Relaxed point defects in Zr6N3Al4 (Cmcm)

Each is one defect in a periodic cell, named by the atoms that it adds and removes. Nearby atoms may have rearranged, and its site needn't be the most stable one. Unless it was free, the lattice is the bulk crystal's, which may come from another functional.

One Al vacancy (Al23N18Zr36), relaxed in LDA:
77
Lattice="9.7602 0 0 -4.8801 -8.4538 0 0 0 -14.2195" pbc="T T T"
N -4.866 -8.451 -14.166
N 1.637 -8.447 -14.17
N 0 -5.633 -14.17
N 1.631 -2.823 -14.166
N 8.135 -2.81 -14.166
N 3.262 -0.004 -14.17
Zr 4.892 -6.526 -13.087
Zr 3.298 -3.784 -13.087
Zr 6.469 -3.774 -13.087
Zr -1.652 -6.563 -12.932
Zr 1.657 -6.551 -12.932
Zr -0.012 -3.798 -12.86
Zr 4.893 -0.97 -12.932
Zr 1.679 -0.933 -12.86
Zr 8.113 -0.9 -12.86
Al -1.334 -8.272 -10.665
Al 1.334 -8.294 -10.665
Al -3.68 -7.426 -10.665
Al 3.504 -7.086 -10.665
Al 0.019 -5.973 -10.665
Al -2.112 -4.697 -10.665
Al 4.887 -4.695 -10.665
Al 1.925 -4.363 -10.665
Al 3.507 -2.302 -10.665
Al 6.655 -2.295 -10.665
Al 0.006 -1.877 -10.665
Zr -0.012 -3.798 -8.469
Zr 1.679 -0.933 -8.469
Zr 8.113 -0.9 -8.469
Zr -1.652 -6.563 -8.398
Zr 1.657 -6.551 -8.398
Zr 4.893 -0.97 -8.397
Zr 4.892 -6.526 -8.242
Zr 3.298 -3.784 -8.242
Zr 6.469 -3.774 -8.242
N -4.866 -8.451 -7.163
N 1.637 -8.447 -7.159
N 0 -5.633 -7.159
N 1.631 -2.823 -7.163
N 8.135 -2.81 -7.163
N 3.262 -0.004 -7.159
N -3.241 -5.636 -7.041
N 3.255 -5.638 -7.041
N 4.885 -2.81 -7.041
Zr 0.006 -7.513 -5.97
Zr 0.006 -1.877 -5.996
Zr -3.221 -7.56 -5.854
Zr 3.24 -7.557 -5.854
Zr -1.572 -4.69 -5.854
Zr 1.579 -4.693 -5.854
Zr 3.231 -1.838 -5.854
Zr 6.541 -1.831 -5.854
Zr 4.886 -4.695 -5.596
Al -1.339 -8.29 -3.555
Al 1.353 -8.289 -3.555
Al 4.888 -7.124 -3.555
Al 0.006 -5.958 -3.555
Al 2.714 -5.95 -3.555
Al -2.7 -5.949 -3.555
Al 2.781 -3.481 -3.555
Al 6.989 -3.479 -3.555
Al 0.005 -3.428 -3.555
Al 4.885 -2.185 -3.555
Al 1.35 -1.102 -3.555
Al 8.424 -1.1 -3.555
Zr 4.886 -4.695 -1.514
Zr -3.221 -7.56 -1.256
Zr 3.24 -7.557 -1.256
Zr -1.572 -4.69 -1.256
Zr 1.579 -4.693 -1.256
Zr 3.231 -1.838 -1.256
Zr 6.541 -1.831 -1.256
Zr 0.006 -7.513 -1.14
Zr 0.006 -1.877 -1.114
N -3.241 -5.636 -0.069
N 3.255 -5.638 -0.069
N 4.885 -2.81 -0.069
